Relaxed surfaces of Bi2S3 (R-3m)

Miller indices refer to the conventional cell with roughly a = 4.0 Å, c = 27.9 Å. A slab's termination, or an adsorbate's site, needn't be the most stable one. Unless it was free, the lattice is the bulk crystal's, which may come from another functional.

A (0001) slab (4 Bi and 6 S atoms), relaxed in r2SCAN:
10
Lattice="4.0345 0 0 -2.0173 3.494 0 0 0 30.7369" pbc="T T F"
S 0 0 7.24
Bi 2.017 1.165 8.657
S 0 2.329 10.525
Bi 0 0 12.391
S 2.017 1.165 13.811
S 0 2.329 16.926
Bi 0 0 18.346
S 2.017 1.165 20.212
Bi 0 2.329 22.08
S 0 0 23.496
